Relaxed crystal structures

Li2Hg2O3 (Cmcm), relaxed in r2SCAN:
{"group": "Cmcm", "cell": {"a": 4.936, "b": 4.886, "c": 17.33}, "sites": [["Li", "8e", 0.248, 0, 0], ["Hg", "8f", 0, 0.4195, 0.1546], ["O", "8f", 0, 0.2458, 0.0512], ["O", "4c", 0, 0.6476, 0.25]]}

Hg2Cd3O5 (Cmcm), relaxed in r2SCAN:
{"group": "Cmcm", "cell": {"a": 3.402, "b": 5.873, "c": 29.099}, "sites": [["Cd", "4a", 0, 0, 0], ["Cd", "8f", 0, 0.6669, 0.0914], ["Hg", "8f", 0, 0.1769, 0.1935], ["O", "8f", 0, 0.3321, 0.0457], ["O", "8f", 0, 0.0064, 0.1337], ["O", "4c", 0, 0.3756, 0.25]]}

HgCd4O5 (C2), relaxed in r2SCAN:
{"group": "C2", "cell": {"a": 5.82, "b": 3.358, "c": 27.978, "beta": 89.2}, "sites": [["Cd", "4c", 0.6633, 0.0002, 0.0481], ["Cd", "4c", -0.0099, 0.0003, 0.1442], ["Cd", "4c", 0.3167, 0, 0.2404], ["Cd", "4c", 0.6439, 0.0009, 0.3366], ["Hg", "4c", 0.3981, 0.2807, 0.4429], ["O", "2a", 0, 0.0003, 0], ["O", "4c", 0.3267, 0.0002, 0.0962], ["O", "4c", 0.6535, 0.0006, 0.1923], ["O", "4c", -0.0202, -0.0012, 0.2885], ["O", "4c", 0.3107, 0.0102, 0.3814], ["O", "2b", 0, 0.1054, 0.5]]}

Li2HgO2 (Amm2), relaxed in r2SCAN:
{"group": "Amm2", "cell": {"a": 10.989, "b": 4.774, "c": 4.746}, "sites": [["Li", "8f", 0.1037, 0.2511, 0.25], ["Hg", "4c", 0.3499, 0, 0.1826], ["O", "2a", 0, 0, 0.5038], ["O", "4c", 0.1876, 0, -0.002], ["O", "2b", 0.5, 0, 0.4209]]}
